Relaxed point defects in Zn2Mn3O8 (C2/m)

Each is one defect in a periodic cell, named by the atoms that it adds and removes. Nearby atoms may have rearranged, and its site needn't be the most stable one. Unless it was free, the lattice is the bulk crystal's, which may come from another functional.

One O vacancy (Mn24O63Zn16), relaxed in r2SCAN:
103
Lattice="-2.8428 -2.831 -9.6073 9.7241 -5.6616 0.0375 -19.4494 -0.0021 -0.0742" pbc="T T T"
Mn -12.55 -8.491 -9.637
Zn -10.627 -5.662 -9.159
Zn -15.521 -2.833 -9.174
Zn -0.898 -5.663 -9.114
Zn -5.774 -2.831 -9.14
O -13.8 -7.21 -9
O -4.097 -7.208 -8.969
O -8.951 -6.951 -8.974
O 0.761 -6.956 -8.963
O -18.679 -4.374 -9.014
O -8.96 -4.371 -8.999
O -13.82 -4.12 -9.006
O -4.076 -4.114 -8.964
O 2.703 -5.789 -7.877
O -7.018 -5.535 -7.913
O -11.962 -2.833 -7.878
O -2.201 -2.832 -7.816
O -11.939 -5.664 -7.722
O -2.216 -5.663 -7.687
O -16.815 -2.833 -7.731
O -7.081 -2.831 -7.713
Mn -13.07 -4.281 -7.254
Mn -17.905 -4.225 -7.268
Mn -8.176 -7.101 -7.229
Mn 1.523 -7.117 -7.211
Mn -13.064 -7.043 -7.246
Mn -3.348 -7.045 -7.217
Mn -3.339 -4.283 -7.21
Mn -8.2 -4.209 -7.247
O -14.19 -5.665 -6.769
O -9.335 -2.833 -6.752
O -4.466 -5.661 -6.731
O -9.311 -5.661 -6.609
O 0.41 -5.664 -6.575
O -14.182 -2.832 -6.634
O -4.459 -2.832 -6.603
O -2.603 -7.214 -5.462
O -7.459 -4.39 -5.472
O -12.325 -4.111 -5.5
O 7.099 -7.198 -5.395
O -7.495 -6.981 -5.447
O 2.262 -6.934 -5.437
O 2.225 -4.344 -5.413
O -2.626 -4.128 -5.432
Zn -5.786 -5.67 -5.305
Zn 3.935 -5.655 -5.273
Zn -10.634 -2.833 -5.329
Mn -13.58 -2.831 -4.86
Zn -1.115 -2.83 -4.935
Mn -8.712 -5.66 -4.841
Mn 1.008 -5.666 -4.807
Mn -3.905 -2.833 -4.82
Zn -11.656 -5.626 -4.372
Zn -16.499 -2.833 -4.355
Zn -6.809 -2.831 -4.353
Zn -1.935 -5.7 -4.329
O -9.967 -4.377 -4.191
O -0.25 -4.377 -4.155
O -14.829 -4.119 -4.228
O -5.119 -4.121 -4.176
O -14.824 -1.543 -4.219
O -5.125 -1.547 -4.184
O -19.696 -1.286 -4.226
O -9.969 -1.289 -4.195
O -8.114 -5.664 -3.055
O -12.971 -2.834 -3.089
O -3.247 -2.831 -3.066
O 1.606 -5.662 -3.02
O -3.229 -5.664 -2.892
O 6.49 -5.661 -2.871
O -8.099 -2.831 -2.911
O 1.628 -2.832 -2.861
Mn -14.079 -1.387 -2.455
Mn -4.355 -4.281 -2.416
Mn 5.367 -4.28 -2.39
Mn -9.221 -4.214 -2.431
Mn 0.508 -4.217 -2.384
Mn -9.226 -1.451 -2.435
Mn -4.361 -1.379 -2.425
Mn 0.515 -1.445 -2.381
O -10.349 -2.835 -1.952
O -5.479 -5.662 -1.945
O 4.236 -5.663 -1.916
O -0.631 -2.829 -1.929
O -10.325 -5.664 -1.797
O -0.611 -5.662 -1.775
O -15.191 -2.833 -1.846
O -5.463 -2.831 -1.806
O -8.465 -4.378 -0.676
O -3.607 -4.112 -0.665
O -13.335 -1.553 -0.7
O -3.605 -1.534 -0.685
O -8.48 -1.287 -0.678
O 1.241 -4.374 -0.639
O 6.116 -4.129 -0.645
O 1.258 -1.288 -0.637
Zn -6.768 -5.659 -0.505
Zn 2.932 -5.666 -0.477
Zn -11.657 -2.837 -0.514
Zn -1.927 -2.827 -0.473
Mn -4.851 -2.815 -0.019
Mn 4.87 -2.848 0.017
Mn -9.732 -0.004 -0.038
